Relaxed structures from a DFT study of Hg on Zn's site at the coherent twin boundary on (111) in ZnSe (F-43m)

They can include metastable forms and reference structures, such as a clean host or a free molecule. Learned potentials proposed many of the starting structures, and made any amorphous part.

A guest at one site (HgSe120Zn119), relaxed in r2SCAN:
240
Lattice="12.0207 -6.9402 0 0 13.8803 0 0 0 32.7394" pbc="T T T"
Se 6.003 -3.467 2.436
Se 9.995 -3.457 2.41
Se 0.001 0.001 2.433
Se 4.006 0.001 2.433
Se 8.007 0.004 2.436
Se 2.003 3.468 2.433
Se 6.033 3.483 2.41
Se 10.024 3.473 2.436
Se -0.001 6.932 2.436
Se 4.008 6.932 2.436
Se 8.02 6.945 2.436
Se 2.003 10.384 2.41
Zn 11.998 -4.614 3.212
Zn 4.029 2.326 3.212
Zn 2.003 12.698 3.212
Zn 8.007 -4.623 3.251
Zn 6.007 -1.155 3.259
Zn 10.01 -1.153 3.251
Zn 8.021 2.318 3.252
Zn 2.004 5.779 3.259
Zn 6.018 5.787 3.251
Zn 10.021 5.785 3.259
Zn 0 9.245 3.251
Zn 4.007 9.245 3.252
Se 11.879 -4.545 5.65
Se 4.15 2.396 5.649
Se 2.004 12.559 5.649
Se 6.004 -1.153 5.715
Se 9.994 -1.14 5.706
Se 8.041 2.325 5.706
Se 12.018 2.284 5.706
Se 2.004 5.775 5.715
Se 6.035 5.801 5.706
Se 10.025 5.788 5.715
Se 4.01 9.224 5.706
Se 7.987 9.265 5.706
Zn 8.006 -2.308 6.538
Zn 11.996 -2.276 6.539
Hg 2.005 1.157 6.542
Zn 6.056 1.16 6.539
Zn 10.018 1.157 6.542
Zn 8.023 4.632 6.538
Zn 12.002 4.586 6.539
Zn 4.033 4.664 6.539
Zn 2.004 8.087 6.538
Zn 6.011 8.097 6.542
Zn 9.973 8.1 6.539
Zn 4.027 11.527 6.539
Se 10.016 -5.782 8.998
Se 8.013 -2.313 8.998
Se 12.019 -2.312 8.998
Se 6.013 1.158 8.998
Se 10.018 1.157 9.001
Se 4.01 4.628 8.998
Se 8.016 4.627 8.998
Se 2.004 8.095 8.998
Se 6.011 8.097 9.001
Se 0.001 11.564 8.999
Se 4.008 11.564 8.998
Se 2.004 1.157 9.177
Zn 8.013 -4.626 9.821
Zn 6.01 -1.156 9.82
Zn 10.016 -1.156 9.821
Zn 8.016 2.315 9.821
Zn 2.004 5.782 9.82
Zn 6.013 5.784 9.821
Zn 10.019 5.784 9.82
Zn 0.001 9.252 9.821
Zn 4.007 9.252 9.821
Zn 11.994 -4.611 9.857
Zn 4.035 2.329 9.857
Zn 2.004 12.692 9.857
Se 8.012 -4.624 12.274
Se 12.008 -4.619 12.305
Se 6.009 -1.156 12.273
Se 10.015 -1.156 12.274
Se 4.021 2.321 12.305
Se 8.017 2.316 12.274
Se 2.004 5.782 12.273
Se 6.015 5.784 12.274
Se 10.02 5.784 12.273
Se 0.002 9.25 12.274
Se 4.007 9.25 12.274
Se 2.004 12.708 12.305
Zn 6.008 -3.47 13.091
Zn 10.005 -3.463 13.108
Zn 4.009 -0.001 13.099
Zn 8.012 0.003 13.091
Zn 2.004 3.472 13.099
Zn 6.024 3.477 13.108
Zn 10.021 3.471 13.091
Zn 0 6.937 13.091
Zn 4.009 6.937 13.091
Zn 8.017 6.943 13.091
Zn 2.004 10.395 13.108
Zn -0.001 13.879 13.099
Se 6.009 -3.47 15.544
Se 8.013 0.001 15.544
Se 10.019 3.47 15.544
Se 0 6.939 15.544
Se 4.008 6.939 15.544
Se 8.015 6.941 15.544
Se 10.012 -3.467 15.557
Se 0 -0.001 15.552
Se 4.009 -0.001 15.552
Se 2.004 3.471 15.552
Se 6.016 3.473 15.557
Se 2.004 10.404 15.557
Zn 10.017 -5.783 16.366
Zn 4.008 -2.315 16.366
Zn 8.009 -2.31 16.367
Zn 2.004 1.157 16.365
Zn 6.012 1.157 16.366
Zn 10.018 1.157 16.361
Zn 0 4.627 16.366
Zn 4.008 4.627 16.366
Zn 8.02 4.63 16.367
Zn 2.004 8.09 16.367
Zn 6.011 8.097 16.361
Zn 0 11.566 16.366
Se 10.017 -5.783 18.818
Se 4.007 -2.314 18.818
Se 8.012 -2.312 18.819
Se 2.004 1.157 18.818
Se 6.011 1.157 18.818
Se 10.018 1.157 18.814
Se 0 4.627 18.818
Se 4.008 4.627 18.818
Se 8.016 4.628 18.819
Se 2.004 8.094 18.819
Se 6.011 8.097 18.814
Se 0 11.566 18.818
Zn 8.013 -4.626 19.632
Zn 2.004 -1.157 19.632
Zn 6.009 -1.156 19.635
Zn 10.017 -1.156 19.632
Zn 0 2.314 19.632
Zn 4.008 2.314 19.632
Zn 8.015 2.314 19.632
Zn 2.004 5.782 19.635
Zn 6.012 5.784 19.632
Zn 10.019 5.784 19.635
Zn 0 9.253 19.632
Zn 4.007 9.253 19.632
Se 8.014 -4.627 22.084
Se 2.004 -1.157 22.084
Se 6.01 -1.156 22.086
Se 10.017 -1.156 22.084
Se 0 2.314 22.084
Se 4.007 2.314 22.084
Se 8.014 2.314 22.084
Se 2.004 5.783 22.086
Se 6.011 5.784 22.084
Se 10.018 5.784 22.086
Se 0 9.253 22.084
Se 4.007 9.253 22.084
Zn 6.01 -3.47 22.906
Zn 10.017 -3.47 22.906
Zn 0.001 0 22.905
Zn 4.006 0 22.905
Zn 8.014 0 22.906
Zn 2.004 3.469 22.905
Zn 6.011 3.47 22.906
Zn 10.018 3.47 22.906
Zn 0 6.94 22.906
Zn 4.007 6.94 22.906
Zn 8.014 6.941 22.906
Zn 2.004 10.41 22.906
Se 6.01 -3.47 25.364
Se 10.017 -3.47 25.364
Se 0.001 0 25.363
Se 4.006 0 25.363
Se 8.014 0 25.364
Se 2.003 3.469 25.363
Se 6.011 3.47 25.364
Se 10.017 3.47 25.364
Se -0.001 6.94 25.364
Se 4.007 6.94 25.364
Se 8.013 6.94 25.364
Se 2.003 10.41 25.364
Zn 8.013 -4.627 26.182
Zn 2.003 -1.157 26.181
Zn 6.01 -1.156 26.178
Zn 10.017 -1.156 26.182
Zn 0 2.313 26.181
Zn 4.007 2.313 26.181
Zn 8.014 2.313 26.182
Zn 2.003 5.783 26.178
Zn 6.01 5.784 26.182
Zn 10.018 5.784 26.178
Zn 0 9.253 26.182
Zn 4.007 9.253 26.182
Se 8.013 -4.627 28.634
Se 2.003 -1.157 28.633
Se 6.008 -1.156 28.629
Se 10.016 -1.156 28.634
Se 0 2.313 28.633
Se 4.006 2.313 28.633
Se 8.014 2.314 28.634
Se 2.003 5.781 28.629
Se 6.011 5.784 28.634
Se 10.019 5.785 28.629
Se -0.001 9.253 28.634
Se 4.007 9.253 28.634
Zn 10.017 -5.784 29.447
Zn 4.007 -2.314 29.447
Zn 8.01 -2.311 29.445
Zn 2.003 1.157 29.45
Zn 6.01 1.157 29.447
Zn 0 4.627 29.447
Zn 4.007 4.627 29.447
Zn 8.017 4.629 29.445
Zn 2.003 8.093 29.445
Zn 0 11.567 29.448
Zn 10.017 1.157 29.453
Zn 6.01 8.097 29.453
Se 10.018 -5.782 31.899
Se 4.005 -2.314 31.899
Se 8.004 -2.308 31.896
Se 2.003 1.157 31.902
Se 6.009 1.158 31.899
Se 10.017 1.157 31.907
Se -0.001 4.626 31.9
Se 4.007 4.625 31.9
Se 8.023 4.632 31.896
Se 2.003 8.086 31.896
Se 6.01 8.097 31.907
Se 0.001 11.567 31.9
Zn 10.007 -3.464 32.702
Zn -0.001 0 32.718
Zn 4.007 -0.001 32.719
Zn 8.011 0.003 32.721
Zn 12.019 -0.004 32.722
Zn 2.003 3.471 32.718
Zn 6.02 3.476 32.702
Zn 10.021 3.471 32.721
Zn 4.008 6.936 32.721
Zn 8.016 6.943 32.721
Zn 2.003 10.399 32.702
Zn 6.006 10.411 32.722

A guest at one site (HgSe120Zn119), relaxed in r2SCAN:
240
Lattice="12.0207 -6.9402 0 0 13.8803 0 0 0 32.7394" pbc="T T T"
Se 10.013 -3.467 2.429
Se 0.001 0.001 2.433
Se 4.007 0.002 2.437
Se 8.013 0 2.433
Se 12.015 0.002 2.429
Se 2.006 3.469 2.437
Se 6.008 3.469 2.437
Se 10.021 3.474 2.429
Se 4.007 6.939 2.433
Se 8.019 6.942 2.429
Se 2.005 10.405 2.429
Se 6.009 10.405 2.429
Zn 8.014 -4.627 3.249
Zn 12.015 -4.623 3.241
Zn 6.01 -1.164 3.241
Zn 8.019 2.317 3.241
Zn 1.997 5.786 3.241
Zn 6.017 5.786 3.241
Zn 0 9.253 3.249
Zn 2.004 12.717 3.241
Zn 10.015 -1.156 3.252
Zn 4.007 2.313 3.268
Zn 10.019 5.785 3.252
Zn 4.007 9.251 3.252
Se 8.014 -4.627 5.701
Se 12.008 -4.62 5.692
Se 6.011 -1.172 5.692
Se 10.015 -1.156 5.706
Se 4.007 2.313 5.726
Se 8.027 2.32 5.691
Se 1.991 5.791 5.691
Se 6.023 5.791 5.691
Se 10.019 5.785 5.706
Se 0 9.253 5.701
Se 4.007 9.251 5.706
Se 2.003 12.709 5.692
Zn 8.015 -2.317 6.529
Zn 12.019 -2.312 6.529
Zn 1.982 1.144 6.492
Zn 6.032 1.144 6.491
Zn 10.021 1.157 6.529
Zn 8.016 4.628 6.529
Zn 12.019 4.623 6.529
Zn 4.007 4.652 6.491
Zn 2.001 8.1 6.529
Zn 6.013 8.1 6.529
Zn 10.014 8.097 6.529
Zn 4.007 11.565 6.529
Se 1.863 1.075 8.936
Se 6.152 1.075 8.935
Se 4.007 4.791 8.935
Se 4.007 -2.308 8.991
Se 8.035 -2.331 8.989
Se 10.043 1.147 8.989
Se 0.005 4.624 8.991
Se 8.009 4.624 8.991
Se 12 4.609 8.989
Se 1.998 8.124 8.989
Se 6.015 8.124 8.989
Se 9.991 8.088 8.989
Zn 8.014 -4.627 9.822
Zn 11.978 -4.626 9.817
Zn 6.03 -1.195 9.817
Zn 10.024 -1.161 9.814
Hg 4.008 2.315 9.836
Zn 8.057 2.315 9.817
Zn 1.98 5.82 9.817
Zn 6.033 5.82 9.817
Zn 10.011 5.78 9.814
Zn 0 9.254 9.822
Zn 4.007 9.261 9.814
Zn 1.983 12.686 9.817
Se 8.014 -4.627 12.275
Se 12.019 -4.625 12.271
Se 6.009 -1.16 12.271
Se 10.017 -1.157 12.268
Se 8.016 2.315 12.271
Se 2.001 5.784 12.271
Se 6.013 5.784 12.271
Se 10.018 5.784 12.268
Se 0 9.253 12.275
Se 4.007 9.253 12.268
Se 2.004 12.721 12.271
Se 4.007 2.313 12.461
Zn 10.016 -3.469 13.092
Zn 0 0 13.088
Zn 4.007 -0.035 13.131
Zn 8.013 0 13.088
Zn 12.018 0 13.092
Zn 1.974 3.487 13.131
Zn 6.04 3.487 13.131
Zn 10.018 3.472 13.092
Zn 4.007 6.939 13.088
Zn 8.016 6.94 13.092
Zn 2.004 10.408 13.092
Zn 6.009 10.408 13.092
Se 10.015 -3.467 15.546
Se 0.001 0.001 15.542
Se 8.012 0.001 15.542
Se 12.017 0 15.546
Se 10.02 3.473 15.546
Se 4.007 6.938 15.542
Se 8.017 6.941 15.546
Se 2.005 10.407 15.546
Se 6.009 10.407 15.546
Se 4.007 -0.017 15.58
Se 1.989 3.478 15.58
Se 6.025 3.478 15.58
Zn 10.02 -5.781 16.362
Zn 8.01 -2.313 16.362
Zn 12.007 -2.306 16.382
Zn 2.001 1.155 16.371
Zn 6.013 1.155 16.371
Zn 10.015 1.159 16.362
Zn 4.007 4.629 16.371
Zn 8.027 4.634 16.381
Zn 2.002 8.093 16.362
Zn 6.011 8.093 16.362
Zn 0.003 11.568 16.362
Zn 4.007 11.551 16.382
Se 10.019 -5.782 18.815
Se 8.012 -2.313 18.816
Se 12.015 -2.31 18.83
Se 2.002 1.156 18.824
Se 6.012 1.156 18.824
Se 10.016 1.158 18.816
Se 4.007 4.628 18.824
Se 8.02 4.63 18.83
Se 2.003 8.095 18.816
Se 6.011 8.095 18.815
Se 0.002 11.567 18.816
Se 4.007 11.56 18.83
Zn 8.014 -4.627 19.631
Zn 6.011 -1.158 19.637
Zn 10.011 -1.153 19.639
Zn -0.001 2.314 19.637
Zn 4.007 2.313 19.636
Zn 8.015 2.314 19.637
Zn 2.002 5.784 19.637
Zn 6.012 5.784 19.637
Zn 10.024 5.787 19.639
Zn 4.007 9.246 19.639
Zn 0 9.253 19.632
Zn 2.003 12.722 19.637
Se 8.014 -4.627 22.085
Se 2.003 -1.157 22.089
Se 6.011 -1.158 22.089
Se 10.015 -1.155 22.09
Se 0 2.313 22.089
Se 4.007 2.313 22.089
Se 8.015 2.313 22.089
Se 2.003 5.784 22.089
Se 6.011 5.784 22.089
Se 10.02 5.785 22.09
Se 0 9.253 22.085
Se 4.007 9.251 22.09
Zn 6.011 -3.471 22.909
Zn 10.016 -3.47 22.909
Zn 0.002 0.001 22.912
Zn 4.007 0 22.909
Zn 8.012 0.001 22.912
Zn 2.003 3.47 22.909
Zn 6.011 3.47 22.909
Zn 10.018 3.47 22.909
Zn -0.001 6.941 22.909
Zn 4.007 6.938 22.912
Zn 8.015 6.941 22.909
Zn 2.003 10.409 22.909
Se 6.011 -3.47 25.367
Se 10.017 -3.47 25.367
Se 0 0 25.369
Se 4.007 0 25.367
Se 8.014 0 25.369
Se 2.004 3.47 25.367
Se 6.01 3.47 25.367
Se 10.018 3.47 25.367
Se 0 6.94 25.367
Se 4.007 6.94 25.369
Se 8.014 6.94 25.367
Se 2.004 10.41 25.367
Zn 8.014 -4.627 26.185
Zn 2.004 -1.157 26.185
Zn 6.01 -1.157 26.185
Zn 10.018 -1.157 26.185
Zn 0 2.314 26.185
Zn 4.007 2.313 26.185
Zn 8.014 2.314 26.185
Zn 2.003 5.783 26.185
Zn 6.011 5.783 26.185
Zn 10.017 5.783 26.185
Zn 0 9.253 26.185
Zn 4.007 9.254 26.185
Se 8.014 -4.627 28.636
Se 2.004 -1.157 28.636
Se 6.01 -1.157 28.636
Se 10.018 -1.157 28.636
Se 0.001 2.313 28.636
Se 4.007 2.313 28.637
Se 8.013 2.313 28.636
Se 2.004 5.783 28.636
Se 6.01 5.783 28.636
Se 10.017 5.783 28.636
Se 0 9.253 28.636
Se 4.007 9.254 28.636
Zn 10.018 -5.784 29.45
Zn 4.007 -2.313 29.453
Zn 8.014 -2.313 29.45
Zn 2.004 1.157 29.453
Zn 6.01 1.157 29.453
Zn 10.017 1.157 29.45
Zn 0.001 4.626 29.453
Zn 4.007 4.626 29.453
Zn 8.013 4.626 29.453
Zn 2.004 8.096 29.45
Zn 6.01 8.096 29.45
Zn 0 11.567 29.45
Se 10.018 -5.783 31.902
Se 4.007 -2.312 31.905
Se 8.012 -2.313 31.902
Se 2.004 1.157 31.905
Se 6.01 1.157 31.905
Se 10.016 1.157 31.902
Se 0.001 4.626 31.905
Se 4.007 4.626 31.905
Se 8.013 4.626 31.905
Se 2.003 8.095 31.902
Se 6.011 8.095 31.902
Se 0.001 11.567 31.902
Zn 10.016 -3.469 32.717
Zn 0 0 32.72
Zn 4.007 0.002 32.723
Zn 8.014 0 32.72
Zn 12.019 0 32.717
Zn 2.005 3.469 32.723
Zn 6.009 3.469 32.723
Zn 10.019 3.471 32.717
Zn 4.007 6.94 32.72
Zn 8.016 6.941 32.717
Zn 2.004 10.408 32.717
Zn 6.01 10.408 32.717

A guest at one site (HgSe120Zn119), relaxed in r2SCAN:
240
Lattice="12.0207 -6.9402 0 0 13.8803 0 0 0 32.7394" pbc="T T T"
Se 9.992 -3.459 2.435
Se 4.007 -0.165 2.378
Se 0.005 0.004 2.441
Se 8.009 0.003 2.441
Se 11.998 0.017 2.435
Se 10.044 3.482 2.435
Se 1.859 3.554 2.377
Se 6.157 3.555 2.377
Se 4.007 6.935 2.441
Se 8.037 6.958 2.435
Se 2.001 10.383 2.435
Se 6.014 10.383 2.435
Zn 8.014 -4.626 3.264
Zn 11.977 -4.627 3.263
Zn 6.033 -1.194 3.263
Zn 10.01 -1.152 3.262
Hg 4.009 2.316 3.252
Zn 8.059 2.313 3.263
Zn 1.982 5.823 3.263
Zn 6.033 5.824 3.263
Zn 10.025 5.788 3.262
Zn 4.007 9.246 3.262
Zn 0.001 9.254 3.264
Zn 1.981 12.686 3.263
Se 8.014 -4.626 5.718
Se 2.003 -1.157 5.716
Se 6.012 -1.157 5.717
Se 10.018 -1.156 5.717
Se -0.001 2.313 5.716
Se 8.016 2.313 5.716
Se 2.004 5.786 5.717
Se 6.011 5.786 5.716
Se 10.018 5.784 5.717
Se 0 9.254 5.718
Se 4.007 9.254 5.717
Se 4.007 2.314 5.886
Zn 10.017 -5.783 6.542
Zn 4.007 -2.313 6.542
Zn 8.015 -2.314 6.542
Zn 10.019 1.157 6.542
Zn 0 4.627 6.542
Zn 8.014 4.627 6.542
Zn 2.003 8.098 6.542
Zn 6.011 8.098 6.542
Zn 0 11.566 6.542
Zn 1.979 1.142 6.577
Zn 6.036 1.142 6.577
Zn 4.007 4.657 6.577
Se 4.007 -2.312 9.002
Se 8.016 -2.314 9.002
Se 1.992 1.15 9.031
Se 6.022 1.15 9.031
Se 10.019 1.156 9.002
Se 0.002 4.626 9.002
Se 4.007 4.64 9.032
Se 8.013 4.626 9.002
Se 12.019 4.626 9.002
Se 2.003 8.099 9.002
Se 6.011 8.099 9.002
Se 10.016 8.096 9.002
Zn 8.014 -4.627 9.821
Zn 12.012 -4.625 9.833
Zn 6.013 -1.165 9.832
Zn 10.018 -1.157 9.821
Zn 4.007 2.313 9.821
Zn 8.023 2.316 9.832
Zn 1.997 5.79 9.833
Zn 6.017 5.79 9.833
Zn 10.016 5.783 9.821
Zn 0 9.254 9.821
Zn 4.007 9.255 9.821
Zn 2.001 12.715 9.832
Se 8.014 -4.627 12.274
Se 12.018 -4.625 12.282
Se 6.01 -1.161 12.282
Se 10.017 -1.156 12.273
Se 4.007 2.313 12.276
Se 8.017 2.315 12.282
Se 2 5.785 12.282
Se 6.014 5.785 12.282
Se 10.018 5.784 12.273
Se 0 9.253 12.274
Se 4.007 9.252 12.273
Se 2.004 12.72 12.282
Zn 10.014 -3.468 13.094
Zn 0 0 13.092
Zn 4.007 0 13.093
Zn 8.014 0 13.092
Zn 12.017 0.001 13.094
Zn 2.004 3.47 13.093
Zn 6.01 3.47 13.093
Zn 10.021 3.472 13.094
Zn 4.007 6.94 13.092
Zn 8.017 6.942 13.094
Zn 2.004 10.406 13.094
Zn 6.01 10.406 13.094
Se 10.016 -3.47 15.546
Se 0 0 15.545
Se 4.007 0 15.546
Se 8.014 0 15.545
Se 12.019 0 15.546
Se 2.003 3.47 15.546
Se 6.011 3.47 15.546
Se 10.019 3.471 15.546
Se 4.007 6.94 15.545
Se 8.015 6.941 15.546
Se 2.004 10.408 15.546
Se 6.01 10.408 15.546
Zn 10.018 -5.783 16.362
Zn 4.007 -2.314 16.36
Zn 8.013 -2.313 16.362
Zn 2.004 1.156 16.361
Zn 6.01 1.156 16.361
Zn 10.016 1.157 16.362
Zn 0 4.627 16.36
Zn 4.007 4.626 16.361
Zn 8.014 4.627 16.36
Zn 2.003 8.095 16.362
Zn 6.011 8.095 16.362
Zn 0.001 11.567 16.362
Se 10.018 -5.784 18.814
Se 4.007 -2.314 18.812
Se 8.014 -2.314 18.814
Se 2.003 1.156 18.813
Se 6.01 1.156 18.813
Se 10.017 1.156 18.814
Se 0 4.626 18.812
Se 4.007 4.626 18.813
Se 8.014 4.626 18.812
Se 2.003 8.096 18.814
Se 6.01 8.096 18.814
Se 0 11.567 18.814
Zn 8.014 -4.627 19.629
Zn 2.004 -1.157 19.628
Zn 6.01 -1.157 19.628
Zn 10.017 -1.157 19.629
Zn 0 2.313 19.628
Zn 4.007 2.313 19.628
Zn 8.014 2.313 19.628
Zn 2.003 5.783 19.628
Zn 6.011 5.782 19.628
Zn 10.017 5.783 19.629
Zn 0 9.253 19.629
Zn 4.007 9.253 19.629
Se 8.014 -4.627 22.081
Se 2.004 -1.158 22.08
Se 6.01 -1.158 22.08
Se 10.017 -1.157 22.081
Se 0 2.314 22.08
Se 4.007 2.313 22.08
Se 8.014 2.314 22.08
Se 2.003 5.783 22.08
Se 6.011 5.783 22.08
Se 10.017 5.783 22.081
Se 0 9.253 22.081
Se 4.007 9.253 22.081
Zn 6.011 -3.471 22.903
Zn 10.017 -3.471 22.903
Zn 0.001 0 22.899
Zn 4.007 0 22.902
Zn 8.013 0 22.899
Zn 2.004 3.469 22.902
Zn 6.01 3.469 22.902
Zn 10.018 3.47 22.903
Zn 0 6.94 22.903
Zn 4.007 6.939 22.899
Zn 8.014 6.94 22.902
Zn 2.003 10.409 22.902
Se 6.011 -3.471 25.361
Se 10.016 -3.47 25.361
Se 0.002 0.001 25.356
Se 4.007 0 25.36
Se 8.012 0.001 25.356
Se 2.004 3.47 25.36
Se 6.01 3.47 25.36
Se 10.018 3.47 25.361
Se -0.001 6.94 25.361
Se 4.007 6.937 25.356
Se 8.014 6.941 25.361
Se 2.003 10.409 25.361
Zn 8.014 -4.627 26.181
Zn 2.003 -1.157 26.176
Zn 6.011 -1.157 26.176
Zn 10.014 -1.155 26.173
Zn 0 2.313 26.176
Zn 4.007 2.313 26.179
Zn 8.014 2.313 26.176
Zn 2.004 5.783 26.176
Zn 6.01 5.783 26.176
Zn 10.021 5.785 26.173
Zn 4.007 9.249 26.173
Zn 0 9.253 26.181
Se 8.014 -4.627 28.634
Se 2.005 -1.157 28.628
Se 6.009 -1.157 28.628
Se 10.007 -1.151 28.623
Se 0.001 2.315 28.628
Se 4.007 2.313 28.631
Se 8.013 2.315 28.628
Se 2.003 5.782 28.628
Se 6.011 5.782 28.628
Se 10.027 5.789 28.623
Se 4.007 9.242 28.624
Se 0 9.254 28.634
Zn 10.02 -5.781 29.449
Zn 8.01 -2.313 29.449
Zn 12.01 -2.307 29.429
Zn 2.003 1.156 29.447
Zn 6.011 1.156 29.447
Zn 10.015 1.16 29.449
Zn 4.007 4.628 29.447
Zn 8.025 4.633 29.429
Zn 2.002 8.093 29.449
Zn 6.012 8.093 29.449
Zn 0.004 11.568 29.449
Zn 4.007 11.555 29.429
Se 10.023 -5.778 31.903
Se 8.007 -2.31 31.903
Se 11.997 -2.3 31.877
Se 2.005 1.158 31.9
Se 6.009 1.158 31.9
Se 10.011 1.162 31.903
Se 4.007 4.626 31.9
Se 8.038 4.641 31.877
Se 2.002 8.09 31.903
Se 6.012 8.09 31.903
Se 4.007 11.54 31.877
Se 0.007 11.57 31.903
Zn 10.011 -3.465 32.72
Zn 0.003 0.002 32.724
Zn 4.007 -0.027 32.679
Zn 8.011 0.002 32.725
Zn 12.014 0.004 32.72
Zn 1.979 3.484 32.679
Zn 6.035 3.484 32.678
Zn 10.024 3.475 32.72
Zn 4.007 6.937 32.725
Zn 8.021 6.944 32.72
Zn 2.004 10.403 32.72
Zn 6.01 10.403 32.72
